Relaxed structures: R-3m CaCN2(01-12) on R3m InGaZnO4(11-20)

5 cells of CaCN2(01-12) on 2 of InGaZnO4(11-20), with [4-1-3-1] along [1-10-1]; the film is strained by +4.9% and −5.0% in the plane and +0.6% along its normal. The learned potential PET-MAD placed the film on the substrate, for up to three pairs of terminations. DFT then relaxed up to 6 Å on each side of the interface, with the rest of the substrate held and the rest of the film rigid, and the same atoms of each slab alone.

The interface (35 C, 35 Ca, 22 Ga, 22 In, 70 N, 88 O and 22 Zn atoms), relaxed in r2SCAN+rVV10:
294
Lattice="1.911 8.5737 0 -11.4659 0 0 0 0 50.4" pbc="T T F"
O -7.577 4.18 6.666
O -1.844 4.18 6.666
O -7.63 7.833 6.696
O -1.897 7.833 6.696
O -5.42 2.14 6.776
O 0.313 2.14 6.776
O -9.683 5.733 6.809
O -3.95 5.733 6.809
In -9.531 3.436 6.924
In -3.798 3.436 6.924
Ga -7.837 6.018 6.938
Ga -2.104 6.018 6.938
Zn -11.1 0.28 7.035
Zn -5.367 0.28 7.035
O -8.553 2 8.336
O -2.82 2 8.336
In -6.665 3.05 8.337
In -0.932 3.05 8.337
O -4.706 8.067 8.305
O 1.027 8.067 8.305
Zn -6.638 8.566 8.319
Zn -0.905 8.566 8.319
Ga -4.809 6.088 8.418
Ga 0.924 6.088 8.418
O -6.696 6.097 8.481
O -0.963 6.097 8.481
O -4.853 4.138 8.65
O 0.88 4.138 8.65
O -7.597 8.072 10.03
O -1.864 8.072 10.03
O -5.755 1.94 10.067
O -0.022 1.94 10.067
In -9.554 2.963 10.093
In -3.821 2.963 10.093
O -7.678 4.095 10.06
O -1.945 4.095 10.06
Ga -7.65 6.053 10.098
Ga -1.917 6.053 10.098
O -9.55 6.177 10.075
O -3.817 6.177 10.075
Zn -9.534 8.552 10.087
Zn -3.801 8.552 10.087
Zn -8.599 0.006 11.723
Zn -2.867 0.006 11.723
O -8.599 1.974 11.723
O -2.867 1.974 11.723
In -6.688 3.033 11.723
In -0.956 3.033 11.723
O -10.51 4.107 11.723
O -4.777 4.107 11.723
O -6.688 6.074 11.723
Ga -4.777 6.055 11.723
O -0.956 6.074 11.723
Ga 0.956 6.055 11.723
O -4.777 8.024 11.723
O 0.956 8.024 11.723
Zn -5.733 0.006 13.378
Zn 0 0.006 13.378
O -5.733 1.974 13.378
O 0 1.974 13.378
In -9.555 3.033 13.378
In -3.822 3.033 13.378
O -7.644 4.107 13.378
O -1.911 4.107 13.378
O -9.555 6.074 13.378
Ga -7.644 6.055 13.378
O -3.822 6.074 13.378
Ga -1.911 6.055 13.378
O -7.644 8.024 13.378
O -1.911 8.024 13.378
Zn -8.599 0.006 15.033
Zn -2.867 0.006 15.033
O -8.599 1.974 15.033
O -2.867 1.974 15.033
In -6.688 3.033 15.033
In -0.956 3.033 15.033
O -10.51 4.107 15.033
O -4.777 4.107 15.033
O -6.688 6.074 15.033
Ga -4.777 6.055 15.033
O -0.956 6.074 15.033
Ga 0.956 6.055 15.033
O -4.777 8.024 15.033
O 0.956 8.024 15.033
Zn -5.733 0.006 16.688
Zn 0 0.006 16.688
O -5.733 1.974 16.688
O 0 1.974 16.688
In -9.555 3.033 16.688
In -3.822 3.033 16.688
O -7.644 4.107 16.688
O -1.911 4.107 16.688
O -9.555 6.074 16.688
Ga -7.644 6.055 16.688
O -3.822 6.074 16.688
Ga -1.911 6.055 16.688
O -7.644 8.024 16.688
O -1.911 8.024 16.688
Zn -8.599 0.006 18.343
Zn -2.867 0.006 18.343
O -8.599 1.974 18.343
O -2.867 1.974 18.343
In -6.688 3.033 18.343
In -0.956 3.033 18.343
O -10.51 4.107 18.343
O -4.777 4.107 18.343
O -6.688 6.074 18.343
Ga -4.777 6.055 18.343
O -0.956 6.074 18.343
Ga 0.956 6.055 18.343
O -4.777 8.024 18.343
O 0.956 8.024 18.343
Zn -11.425 0.006 19.925
O -9.509 6.127 19.936
Ga -1.952 6.058 19.936
Zn -5.734 0.058 19.976
O -5.733 2.017 20.044
O 0.019 1.953 19.978
In -9.506 3.001 19.989
In -3.828 3.018 20.026
O -1.95 4.085 19.985
Ga -7.62 6.042 19.973
O -3.844 6.061 19.988
O -1.918 8.047 20.029
O -7.605 8.077 20.036
O -7.61 4.09 20.057
O 0.904 4.099 21.442
O -0.933 6.048 21.497
In -0.942 3.06 21.648
Ga 0.95 6.048 21.551
O -6.656 6.117 21.581
O 0.976 8.02 21.618
O -4.791 8.106 21.604
Zn -8.555 0.087 21.714
O -2.812 1.937 21.7
Ga -4.78 6.073 21.658
Zn -0.941 8.53 21.743
O -8.524 2.092 21.824
O -4.701 4.087 21.756
In -6.57 3.012 21.867
Zn -11.3 0.366 22.851
O -9.554 5.719 23.067
Ga -1.98 5.94 23.062
Ga -7.782 6.12 23.093
In -9.474 3.459 23.218
O -3.771 6.314 23.163
Zn -3.546 8.386 23.157
O 0.126 2.178 23.27
O -7.776 7.983 23.315
O -5.499 1.757 23.371
In -3.677 2.982 23.387
O -1.801 4.145 23.386
O -1.593 7.715 23.499
O -7.363 4.34 23.559
N -2.934 1.544 25.094
N -9.532 2.622 25.241
N -4.462 4.061 25.213
Ca -0.453 3.491 25.438
N 0.409 5.722 25.53
N -5.917 7.369 25.548
Ca -9.902 0.004 25.633
C -1.856 1.194 25.571
C -3.444 4.531 25.742
Ca -6.585 5.089 25.741
Ca -5.261 1.826 25.755
C -8.439 2.724 25.809
C -9.896 5.986 25.784
Ca -1.351 7.312 25.791
C -4.779 7.709 25.803
N -8.713 6.255 26.043
N -0.785 0.858 26.073
N -3.626 8.082 26.072
N -2.41 4.96 26.213
N -7.358 2.795 26.352
N 0.1 3.564 27.965
N -9.784 0.186 28.053
N -4.854 1.926 28.15
N -6.356 5.256 28.16
N -1.38 7.184 28.207
C -10.298 3.815 28.52
C -8.705 0.399 28.596
Ca -0.461 1.27 28.55
C -3.74 2.161 28.611
Ca -1.964 4.771 28.586
C -5.259 5.527 28.641
Ca -8.503 6.392 28.551
Ca -3.558 8.14 28.595
Ca -7.026 2.977 28.688
C -0.259 7.342 28.679
N -7.622 0.617 29.134
N -2.622 2.393 29.07
N -9.23 4.065 29.085
N -4.161 5.8 29.119
N 0.868 7.504 29.135
N -0.141 1.459 30.986
N -6.639 3.174 30.986
N -1.67 4.888 30.986
N -8.167 6.603 30.986
N -3.199 8.318 30.986
Ca -7.275 0.779 31.529
C -10.523 1.635 31.53
Ca -2.306 2.494 31.529
C -5.554 3.35 31.53
Ca -8.804 4.209 31.529
C -0.586 5.065 31.53
Ca -3.835 5.923 31.529
C -7.083 6.779 31.53
Ca 1.133 7.638 31.529
C -2.115 8.494 31.53
N -2.941 0.095 32.074
N -9.439 1.81 32.074
N -4.47 3.525 32.074
N 0.498 5.239 32.074
N -5.999 6.954 32.074
N -7.029 1.06 33.922
N -2.06 2.775 33.922
N -8.557 4.49 33.922
N -3.589 6.205 33.922
N 1.38 7.92 33.922
Ca -2.697 0.381 34.465
C -5.944 1.237 34.466
Ca -9.194 2.095 34.465
C -0.976 2.951 34.466
Ca -4.225 3.81 34.465
C -7.473 4.666 34.466
Ca 0.743 5.525 34.465
C -2.505 6.381 34.466
Ca -5.754 7.24 34.465
C -9.002 8.096 34.466
N -4.86 1.412 35.01
N 0.108 3.126 35.01
N -6.389 4.841 35.01
N -1.42 6.556 35.01
N -7.918 8.271 35.01
N -2.45 0.662 36.858
N -8.948 2.377 36.858
N -3.979 4.092 36.858
N 0.99 5.806 36.858
N -5.508 7.521 36.858
C -1.366 0.838 37.402
Ca -4.615 1.697 37.401
C -7.863 2.553 37.402
Ca 0.353 3.412 37.401
C -2.895 4.268 37.402
Ca -6.144 5.127 37.401
C -9.392 5.982 37.402
Ca -1.176 6.841 37.401
C -4.424 7.697 37.402
Ca -7.673 8.556 37.401
N -0.282 1.013 37.946
N -6.779 2.728 37.946
N -1.811 4.443 37.946
N -8.308 6.157 37.946
N -3.339 7.872 37.946
N -9.243 0.114 39.826
N -4.275 1.828 39.826
N 0.694 3.543 39.826
N -5.803 5.258 39.826
N -0.835 6.973 39.826
C -8.148 0.342 40.325
C -3.179 2.057 40.325
C -9.676 3.772 40.325
C -4.708 5.486 40.325
C 0.261 7.201 40.325
Ca 0.07 1.198 40.373
Ca -6.427 2.912 40.373
Ca -1.458 4.627 40.373
Ca -7.956 6.342 40.373
Ca -2.987 8.057 40.373
N -7.053 0.566 40.827
N -2.084 2.28 40.827
N -8.581 3.995 40.827
N -3.613 5.71 40.827
N 1.356 7.425 40.827
N -11.149 1.295 42.854
N -6.181 3.01 42.854
N -1.212 4.724 42.854
N -7.71 6.439 42.854
N -2.741 8.154 42.854
Ca -6.832 0.662 43.213
Ca -1.863 2.377 43.213
Ca -8.361 4.091 43.213
Ca -3.392 5.806 43.213
Ca 1.576 7.521 43.213
C -10.014 1.544 43.285
C -5.045 3.259 43.285
C -0.076 4.973 43.285
C -6.574 6.688 43.285
C -1.605 8.403 43.285
N -2.397 0.076 43.691
N -8.894 1.791 43.691
N -3.925 3.506 43.691
N 1.043 5.22 43.691
N -5.454 6.935 43.691

The strained slab of R-3m CaCN2(01-12) alone (35 C, 35 Ca and 70 N atoms), relaxed in r2SCAN+rVV10:
140
Lattice="1.911 8.5737 0 -11.4659 0 0 0 0 32" pbc="T T F"
N -2.998 0.688 6.831
N -9.496 2.403 6.832
N -4.527 4.118 6.832
N 0.441 5.832 6.832
N -6.056 7.547 6.832
C -1.873 0.931 7.233
C -8.37 2.646 7.233
C -3.402 4.361 7.233
C -9.899 6.076 7.233
C -4.931 7.791 7.233
Ca -10.024 0.1 7.276
Ca -5.056 1.815 7.276
Ca -0.087 3.53 7.276
Ca -6.584 5.244 7.276
Ca -1.616 6.959 7.276
N -0.73 1.178 7.644
N -7.226 2.893 7.643
N -2.258 4.607 7.643
N -8.755 6.322 7.643
N -3.787 8.037 7.643
N -9.815 0.195 9.656
N -4.846 1.91 9.656
N 0.123 3.625 9.656
N -6.375 5.34 9.656
N -1.406 7.054 9.656
Ca -0.502 1.276 10.108
Ca -6.999 2.99 10.108
Ca -2.031 4.705 10.108
Ca -8.528 6.42 10.108
Ca -3.56 8.135 10.108
C -8.714 0.419 10.153
C -3.745 2.134 10.153
C -10.243 3.849 10.153
C -5.274 5.564 10.153
C -0.306 7.278 10.153
N -7.614 0.645 10.647
N -2.645 2.36 10.647
N -9.142 4.074 10.647
N -4.174 5.789 10.647
N 0.795 7.504 10.647
N -0.146 1.459 12.521
N -6.643 3.174 12.521
N -1.675 4.889 12.521
N -8.172 6.604 12.521
N -3.204 8.318 12.521
Ca -7.28 0.78 13.064
C -10.527 1.635 13.065
Ca -2.311 2.494 13.064
C -5.559 3.35 13.065
Ca -8.809 4.209 13.064
C -0.59 5.065 13.065
Ca -3.84 5.924 13.064
C -7.088 6.78 13.065
Ca 1.129 7.639 13.064
C -2.119 8.494 13.065
N -2.946 0.096 13.609
N -9.443 1.81 13.609
N -4.475 3.525 13.609
N 0.494 5.24 13.609
N -6.004 6.955 13.609
N -7.033 1.061 15.458
N -2.065 2.776 15.458
N -8.562 4.49 15.458
N -3.594 6.205 15.458
N 1.375 7.92 15.458
Ca -2.701 0.381 16
C -5.949 1.237 16.002
Ca -9.199 2.096 16
C -0.981 2.952 16.002
Ca -4.23 3.811 16
C -7.478 4.667 16.002
Ca 0.739 5.525 16
C -2.509 6.381 16.002
Ca -5.759 7.24 16
C -9.007 8.096 16.002
N -4.865 1.412 16.545
N 0.104 3.127 16.545
N -6.394 4.841 16.545
N -1.425 6.556 16.545
N -7.923 8.271 16.545
N -2.455 0.662 18.394
N -8.952 2.377 18.394
N -3.984 4.092 18.394
N 0.985 5.807 18.394
N -5.513 7.521 18.394
C -1.371 0.839 18.938
Ca -4.62 1.698 18.936
C -7.868 2.553 18.938
Ca 0.348 3.412 18.936
C -2.9 4.268 18.938
Ca -6.149 5.127 18.936
C -9.397 5.983 18.938
Ca -1.18 6.842 18.936
C -4.428 7.697 18.938
Ca -7.678 8.556 18.936
N -0.286 1.014 19.482
N -6.784 2.728 19.482
N -1.815 4.443 19.482
N -8.313 6.158 19.482
N -3.344 7.872 19.482
N -9.248 0.114 21.361
N -4.279 1.829 21.361
N 0.689 3.543 21.361
N -5.808 5.258 21.361
N -0.84 6.973 21.361
C -8.152 0.342 21.861
Ca 0.066 1.198 21.909
C -3.184 2.057 21.861
Ca -6.432 2.913 21.909
C -9.681 3.772 21.861
Ca -1.463 4.628 21.909
C -4.712 5.487 21.861
Ca -7.961 6.342 21.909
C 0.256 7.201 21.861
Ca -2.992 8.057 21.909
N -7.057 0.566 22.363
N -2.089 2.281 22.363
N -8.586 3.995 22.363
N -3.617 5.71 22.363
N 1.351 7.425 22.363
N -11.154 1.295 24.39
N -6.186 3.01 24.39
N -1.217 4.725 24.39
N -7.714 6.439 24.39
N -2.746 8.154 24.39
Ca -6.837 0.662 24.749
Ca -1.868 2.377 24.749
Ca -8.365 4.092 24.749
Ca -3.397 5.806 24.749
Ca 1.572 7.521 24.749
C -10.018 1.544 24.82
C -5.05 3.259 24.82
C -0.081 4.974 24.82
C -6.578 6.689 24.82
C -1.61 8.403 24.82
N -2.401 0.077 25.226
N -8.899 1.791 25.226
N -3.93 3.506 25.226
N 1.038 5.221 25.226
N -5.459 6.936 25.226
